Relaxed structures: Cu6Sn5 with Pd on 2 of 12 Cu sites and Sb on 2 of 10 Sn sites

The cell and atoms relaxed within their starting symmetry. The learned potential PET-MAD chose the sites of any additives.

The crystal (Cu10Pd2Sb2Sn8), relaxed in r2SCAN:
22
Lattice="6.7008 0.0147 0.0083 2.6445 6.1076 0.018 1.2886 0.8599 9.7239" pbc="T T T"
Cu 0.009 0.012 0.005
Sn 5.056 4.762 0.264
Cu 1.929 1.319 1.073
Sb 8.181 3.987 1.412
Cu 3.867 2.76 1.965
Cu 3.654 5.345 2.406
Sn 6.192 1.425 2.455
Cu 5.83 4.04 2.855
Sb 3.054 0.65 3.474
Pd 7.987 5.281 3.865
Sn 3.548 3.793 4.566
Cu 0.694 0.454 4.869
Sn 6.957 3.144 5.164
Cu 2.571 1.654 5.897
Sn 7.58 6.344 6.331
Pd 4.725 2.941 6.824
Cu 7.069 1.626 7.338
Sn 4.484 5.571 7.338
Cu 6.834 4.229 7.789
Sn 2.461 2.991 8.323
Cu 8.736 5.684 8.719
Sn 5.567 2.242 9.431
